Relaxed surfaces of Nb5Ga2Sb (I4/mcm)

Miller indices refer to the conventional cell with roughly a = 6.8 Å, c = 12.3 Å. A slab's termination, or an adsorbate's site, needn't be the most stable one. Unless it was free, the lattice is the bulk crystal's, which may come from another functional.

A (001) slab (16 Ga, 40 Nb and 8 Sb atoms), relaxed in r2SCAN:
64
Lattice="6.8012 0 0 0 13.6025 0 0 0 26.995" pbc="T T F"
Sb 6.769 0.061 7.456
Sb 3.368 10.141 7.456
Nb 4.427 1.136 8.73
Nb 1.278 2.298 8.72
Nb 5.758 4.75 8.736
Nb 2.357 5.451 8.736
Nb 4.679 7.904 8.72
Nb 1.026 9.066 8.73
Nb 5.658 11.292 8.687
Nb 2.258 12.512 8.687
Ga 5.932 2.558 10.338
Ga 2.531 7.644 10.338
Nb 6.788 0.027 10.43
Nb 3.411 3.404 10.412
Nb 0.01 6.798 10.412
Nb 3.387 10.175 10.43
Ga 0.883 11.105 10.44
Ga 4.284 12.7 10.44
Ga 2.501 0.88 10.52
Ga 0.895 4.289 10.5
Ga 4.296 5.912 10.5
Ga 5.902 9.322 10.52
Nb 4.562 1.147 12.218
Nb 1.162 9.055 12.218
Nb 1.089 2.293 12.267
Nb 5.695 4.507 12.26
Nb 2.294 5.695 12.26
Nb 4.489 7.909 12.267
Nb 5.683 11.332 12.266
Nb 2.282 12.472 12.266
Sb 0 0.006 13.497
Sb 3.401 3.395 13.497
Sb 0 6.807 13.497
Sb 3.401 10.196 13.497
Nb 5.713 2.293 14.728
Nb 1.106 4.507 14.735
Nb 4.507 5.695 14.735
Nb 2.312 7.909 14.728
Nb 1.119 11.332 14.729
Nb 4.519 12.472 14.729
Nb 2.239 1.147 14.777
Nb 5.64 9.055 14.777
Ga 4.3 0.88 16.475
Ga 5.906 4.289 16.495
Ga 2.506 5.912 16.495
Ga 0.9 9.322 16.475
Nb 0.013 0.027 16.565
Nb 3.391 3.404 16.583
Nb 6.791 6.798 16.583
Nb 3.414 10.175 16.565
Ga 5.918 11.105 16.555
Ga 2.517 12.7 16.555
Ga 0.87 2.558 16.657
Ga 4.27 7.644 16.657
Nb 2.375 1.136 18.265
Nb 5.523 2.298 18.275
Nb 1.043 4.75 18.259
Nb 4.444 5.451 18.259
Nb 2.123 7.904 18.275
Nb 5.775 9.066 18.265
Nb 1.143 11.292 18.308
Nb 4.544 12.512 18.308
Sb 0.033 0.061 19.539
Sb 3.433 10.141 19.539

A (001) slab with O added as an adsorbate (16 Ga, 40 Nb, 1 O and 8 Sb atoms), relaxed in r2SCAN with the first 42 atoms held:
65
Lattice="6.8012 0 0 0 13.6025 0 0 0 26.995" pbc="T T F"
Sb 6.769 0.061 6.206
Sb 3.368 10.141 6.206
Nb 5.658 11.292 7.437
Nb 2.258 12.512 7.437
Nb 4.427 1.136 7.48
Nb 1.278 2.298 7.47
Nb 5.758 4.75 7.486
Nb 2.357 5.451 7.486
Nb 4.679 7.904 7.47
Nb 1.026 9.066 7.48
Ga 5.932 2.558 9.088
Ga 2.531 7.644 9.088
Nb 6.788 0.027 9.18
Nb 3.411 3.404 9.162
Ga 0.895 4.289 9.25
Ga 4.296 5.912 9.25
Nb 0.01 6.798 9.162
Nb 3.387 10.175 9.18
Ga 0.883 11.105 9.19
Ga 4.284 12.7 9.19
Ga 2.501 0.88 9.27
Ga 5.902 9.322 9.27
Nb 4.562 1.147 10.968
Nb 1.089 2.293 11.017
Nb 5.695 4.507 11.01
Nb 2.294 5.695 11.01
Nb 4.489 7.909 11.017
Nb 1.162 9.055 10.968
Nb 5.683 11.332 11.016
Nb 2.282 12.472 11.016
Sb 0 0.006 12.247
Sb 3.401 3.395 12.247
Sb 0 6.807 12.247
Sb 3.401 10.196 12.247
Nb 2.239 1.147 13.527
Nb 5.713 2.293 13.478
Nb 1.106 4.507 13.485
Nb 4.507 5.695 13.485
Nb 2.312 7.909 13.478
Nb 5.64 9.055 13.527
Nb 1.119 11.332 13.479
Nb 4.519 12.472 13.479
Ga 5.893 4.288 15.126
Ga 4.321 0.896 15.244
Ga 0.89 9.327 15.224
Nb 0.033 0.026 15.312
Ga 2.492 5.888 15.328
Nb 3.412 10.168 15.325
Ga 5.914 11.112 15.306
Ga 2.533 12.697 15.293
Ga 0.872 2.569 15.433
Nb 3.395 3.396 15.355
Nb 6.779 6.796 15.353
Ga 4.261 7.636 15.412
Nb 2.384 1.111 17.011
Nb 4.57 5.424 17.041
Nb 2.135 7.964 17.023
Nb 5.76 9.084 17.012
Nb 5.519 2.424 17.082
Nb 0.827 4.77 17.076
Nb 1.137 11.319 17.056
Nb 4.551 12.537 17.067
O 5.895 4.235 18.069
Sb 0.021 0.093 18.285
Sb 3.433 10.177 18.296

A (001) slab (16 Ga, 40 Nb and 8 Sb atoms), relaxed in HSE06+D4 with the first 42 atoms held:
64
Lattice="6.8012 0 0 0 13.6025 0 0 0 26.995" pbc="T T F"
Sb 6.769 0.061 6.206
Sb 3.368 10.141 6.206
Nb 5.658 11.292 7.437
Nb 2.258 12.512 7.437
Nb 4.427 1.136 7.48
Nb 1.278 2.298 7.47
Nb 5.758 4.75 7.486
Nb 2.357 5.451 7.486
Nb 4.679 7.904 7.47
Nb 1.026 9.066 7.48
Ga 5.932 2.558 9.088
Ga 2.531 7.644 9.088
Nb 6.788 0.027 9.18
Nb 3.411 3.404 9.162
Ga 0.895 4.289 9.25
Ga 4.296 5.912 9.25
Nb 0.01 6.798 9.162
Nb 3.387 10.175 9.18
Ga 0.883 11.105 9.19
Ga 4.284 12.7 9.19
Ga 2.501 0.88 9.27
Ga 5.902 9.322 9.27
Nb 4.562 1.147 10.968
Nb 1.089 2.293 11.017
Nb 5.695 4.507 11.01
Nb 2.294 5.695 11.01
Nb 4.489 7.909 11.017
Nb 1.162 9.055 10.968
Nb 5.683 11.332 11.016
Nb 2.282 12.472 11.016
Sb 0 0.006 12.247
Sb 3.401 3.395 12.247
Sb 0 6.807 12.247
Sb 3.401 10.196 12.247
Nb 2.239 1.147 13.527
Nb 5.713 2.293 13.478
Nb 1.106 4.507 13.485
Nb 4.507 5.695 13.485
Nb 2.312 7.909 13.478
Nb 5.64 9.055 13.527
Nb 1.119 11.332 13.479
Nb 4.519 12.472 13.479
Ga 4.3 0.878 15.189
Ga 5.909 4.291 15.219
Ga 2.508 5.911 15.219
Ga 0.899 9.324 15.189
Nb 0.012 0.03 15.259
Nb 3.399 3.401 15.304
Nb 6.799 6.8 15.304
Nb 3.412 10.172 15.259
Ga 5.914 11.106 15.275
Ga 2.514 12.698 15.275
Ga 0.874 2.562 15.393
Ga 4.275 7.64 15.393
Nb 2.399 1.134 16.98
Nb 5.505 2.293 16.984
Nb 1.027 4.785 16.98
Nb 4.427 5.417 16.98
Nb 2.104 7.908 16.984
Nb 5.8 9.068 16.98
Nb 1.137 11.283 17.013
Nb 4.538 12.521 17.013
Sb 0.036 0.058 18.179
Sb 3.436 10.144 18.179

A (001) slab with O added as an adsorbate (16 Ga, 40 Nb, 1 O and 8 Sb atoms), relaxed in HSE06+D4 with the first 42 atoms held:
65
Lattice="6.8012 0 0 0 13.6025 0 0 0 26.995" pbc="T T F"
Sb 6.769 0.061 6.206
Sb 3.368 10.141 6.206
Nb 5.658 11.292 7.437
Nb 2.258 12.512 7.437
Nb 4.427 1.136 7.48
Nb 1.278 2.298 7.47
Nb 5.758 4.75 7.486
Nb 2.357 5.451 7.486
Nb 4.679 7.904 7.47
Nb 1.026 9.066 7.48
Ga 5.932 2.558 9.088
Ga 2.531 7.644 9.088
Nb 6.788 0.027 9.18
Nb 3.411 3.404 9.162
Ga 0.895 4.289 9.25
Ga 4.296 5.912 9.25
Nb 0.01 6.798 9.162
Nb 3.387 10.175 9.18
Ga 0.883 11.105 9.19
Ga 4.284 12.7 9.19
Ga 2.501 0.88 9.27
Ga 5.902 9.322 9.27
Nb 4.562 1.147 10.968
Nb 1.089 2.293 11.017
Nb 5.695 4.507 11.01
Nb 2.294 5.695 11.01
Nb 4.489 7.909 11.017
Nb 1.162 9.055 10.968
Nb 5.683 11.332 11.016
Nb 2.282 12.472 11.016
Sb 0 0.006 12.247
Sb 3.401 3.395 12.247
Sb 0 6.807 12.247
Sb 3.401 10.196 12.247
Nb 2.239 1.147 13.527
Nb 5.713 2.293 13.478
Nb 1.106 4.507 13.485
Nb 4.507 5.695 13.485
Nb 2.312 7.909 13.478
Nb 5.64 9.055 13.527
Nb 1.119 11.332 13.479
Nb 4.519 12.472 13.479
Ga 5.898 4.285 15.092
Ga 4.32 0.898 15.209
Ga 0.887 9.323 15.187
Nb 0.031 0.026 15.258
Nb 3.404 3.397 15.326
Ga 2.493 5.889 15.312
Nb 6.782 6.793 15.33
Nb 3.407 10.168 15.273
Ga 5.907 11.115 15.28
Ga 2.527 12.695 15.262
Ga 0.881 2.562 15.402
Ga 4.265 7.64 15.388
Nb 2.399 1.104 16.973
Nb 5.521 2.421 17.029
Nb 0.818 4.757 17.032
Nb 4.584 5.41 16.996
Nb 2.136 7.986 16.975
Nb 5.772 9.092 16.976
Nb 1.133 11.303 17.008
Nb 4.541 12.559 17.022
O 5.898 4.233 18.011
Sb 0.027 0.087 18.181
Sb 3.44 10.19 18.198
